Relaxed point defects in ScSbPt (F-43m)

Each is one defect in a periodic cell, named by the atoms that it adds and removes. Nearby atoms may have rearranged, and its site needn't be the most stable one. Unless it was free, the lattice is the bulk crystal's, which may come from another functional.

Pt in place of one Sb atom (Pt37Sb35Sc36, charge -4, atomic moments summing to 0.7 μB), relaxed in r2SCAN:
108
Lattice="0 -6.3521 12.7043 12.7043 0 6.3521 -6.3521 12.7043 0" pbc="T T T"
Pt 1.475 1.472 1.494
Pt -1.57 4.782 1.577
Sb -0.011 -0.016 3.168
Sc 3.176 0.233 3.181
Sc 0.24 3.176 3.181
Pt 3.182 3.182 3.177
Sc 3.172 6.138 3.165
Sc -3.158 6.375 3.17
Sb -0.016 6.371 3.187
Sc -0.002 9.526 3.168
Sb -3.187 9.585 3.175
Sb 0.01 12.674 3.181
Pt 1.577 -1.569 4.781
Pt -1.562 1.594 4.772
Pt 1.498 4.871 4.836
Pt 4.775 7.919 4.761
Pt -1.618 7.981 4.772
Pt 1.614 11.077 4.76
Pt 4.878 1.466 4.859
Sc 3.168 3.161 6.079
Sc 0.015 0.022 6.346
Sb 9.528 -0.02 6.344
Sc -3.148 3.197 6.343
Sb 6.36 3.161 6.347
Sc 9.535 3.185 6.348
Sc 6.347 6.338 6.331
Sc 3.182 9.494 6.345
Sb 6.345 9.505 6.34
Sb 3.187 -0.014 6.366
Sc 6.4 -0.047 6.394
Sb -0.004 3.202 6.356
Sb 3.163 6.349 6.353
Sb -3.188 6.37 6.359
Sc -0.037 6.398 6.386
Sb -0.006 9.525 6.366
Sc -3.187 9.551 6.38
Pt 1.578 1.587 7.925
Pt 4.778 4.772 7.916
Pt 7.947 7.948 7.938
Pt 4.754 11.087 7.934
Pt 4.764 -1.604 7.983
Pt 7.979 1.594 7.955
Pt -1.603 4.786 7.963
Pt -4.776 7.951 7.957
Pt 1.585 7.951 7.968
Sc -0.012 -3.167 9.545
Sb 0 -0.001 9.526
Sc 3.17 0.008 9.535
Sb 6.365 0.004 9.526
Sc 9.559 0.009 9.53
Sb -3.174 3.174 9.526
Sc 0.006 3.18 9.519
Sb 3.175 3.18 9.458
Sc 6.377 3.192 9.506
Sb 9.588 3.187 9.524
Sc 3.183 6.344 9.516
Sb 6.353 6.35 9.511
Sb -0.01 6.36 9.548
Sb 3.18 9.519 9.532
Sc 6.361 9.534 9.53
Sb 3.162 -3.18 9.596
Sc 6.351 -3.175 9.564
Sc -3.183 6.366 9.552
Pt 1.575 -1.577 11.138
Pt 7.972 -1.576 11.107
Pt -1.583 1.59 11.114
Pt 4.773 1.622 11.079
Pt -4.773 4.741 11.096
Pt 1.592 4.763 11.107
Pt 7.957 4.785 11.106
Pt -1.586 7.935 11.149
Pt 4.772 7.936 11.121
Sb -0.012 -3.188 12.698
Sb 6.358 -3.159 12.701
Sc 9.524 -3.175 12.71
Sb 12.699 -3.171 12.706
Sc 0.015 -0.004 12.716
Sb 3.192 0.005 12.686
Sc 6.393 0.047 12.667
Sb 9.548 0.011 12.697
Sc -3.172 3.181 12.704
Sb -0.003 3.175 12.699
Sc 3.175 3.164 12.683
Sb 6.362 3.185 12.681
Sb -3.195 6.336 12.7
Sb 3.165 6.346 12.694
Sc -0.011 6.362 12.718
Sc 6.356 6.356 12.702
Sc 3.183 -3.184 12.981
Pt 4.858 -1.485 14.212
Pt 7.929 -4.775 14.28
Pt 11.113 -1.585 14.298
Pt 1.581 1.583 14.27
Pt 7.969 1.616 14.276
Pt -1.584 4.776 14.28
Pt 4.761 4.755 14.275
Sc 6.119 -3.193 15.868
Sb 9.47 -3.182 15.87
Sb 6.369 0.002 15.86
Sc 9.524 0.002 15.879
Sb 3.179 3.111 15.863
Sc 6.346 3.156 15.867
Sc 3.164 6.332 15.866
Sb 6.336 6.338 15.868
Pt 11.089 -4.767 17.442
Pt 7.934 -1.581 17.47
Sc 6.311 6.31 19.015
Sb 9.527 -0.006 19.05
